Relaxed point defects in AgScTe2 (P-3m1)

Each is one defect in a periodic cell, named by the atoms that it adds and removes. Nearby atoms may have rearranged, and its site needn't be the most stable one. Unless it was free, the lattice is the bulk crystal's, which may come from another functional.

One Ag vacancy (Ag17Sc18Te36), relaxed in r2SCAN+rVV10:
71
Lattice="-12.5542 0 0 6.2771 -10.8723 0 -18.8313 10.8723 13.7157" pbc="T T T"
Ag -4.227 -7.322 0
Ag 4.227 -7.322 0
Ag 0 -7.248 0.015
Ag -2.05 -3.55 0
Ag 2.05 -3.55 0
Ag -8.455 0 0
Ag -4.099 0 0
Te -8.37 -4.832 1.734
Te -4.184 -4.832 1.734
Te -6.277 -1.207 1.734
Te -6.277 -8.485 1.763
Te -2.094 -8.457 1.769
Te 2.094 -8.457 1.769
Te 0 -4.83 1.769
Te -10.487 -1.193 1.763
Te -2.067 -1.193 1.763
Sc -8.342 -7.241 3.416
Sc -4.212 -7.241 3.416
Sc 0 -7.248 3.434
Sc -10.442 -3.604 3.416
Sc -6.277 -3.624 3.407
Sc -2.112 -3.604 3.416
Sc -12.554 0 3.417
Sc -8.377 -0.027 3.416
Sc -4.177 -0.027 3.416
Te -10.451 -6.034 5.094
Te -6.277 -6.024 5.107
Te -2.103 -6.034 5.094
Te -12.554 -2.419 5.094
Te -8.356 -2.424 5.107
Te -4.199 -2.424 5.107
Te -14.65 1.21 5.094
Te -10.459 1.21 5.094
Te -6.277 1.196 5.094
Ag -18.831 3.624 6.821
Ag -14.643 -3.617 6.858
Ag -10.466 -3.617 6.858
Ag -6.277 -3.624 6.894
Ag -16.731 0 6.858
Ag -12.554 0 6.858
Ag -8.377 0 6.858
Ag -14.643 3.617 6.858
Ag -10.466 3.617 6.858
Te -18.831 -1.196 8.622
Te -14.65 -1.21 8.621
Te -10.459 -1.21 8.621
Te -20.91 2.424 8.609
Te -16.753 2.424 8.609
Te -12.554 2.419 8.621
Te -23.005 6.034 8.622
Te -18.831 6.024 8.609
Te -14.657 6.034 8.622
Sc -20.932 0.027 10.3
Sc -16.731 0.027 10.3
Sc -12.554 0 10.299
Sc -22.997 3.604 10.3
Sc -18.831 3.624 10.309
Sc -14.666 3.604 10.3
Sc -25.108 7.248 10.282
Sc -20.896 7.241 10.3
Sc -16.766 7.241 10.3
Te -25.108 4.83 11.947
Te -27.202 8.457 11.947
Te -23.014 8.457 11.947
Te -23.041 1.193 11.953
Te -18.831 1.207 11.982
Te -14.621 1.193 11.953
Te -20.924 4.832 11.982
Te -16.738 4.832 11.982
Te -18.831 8.485 11.953
Ag -25.108 7.248 13.701
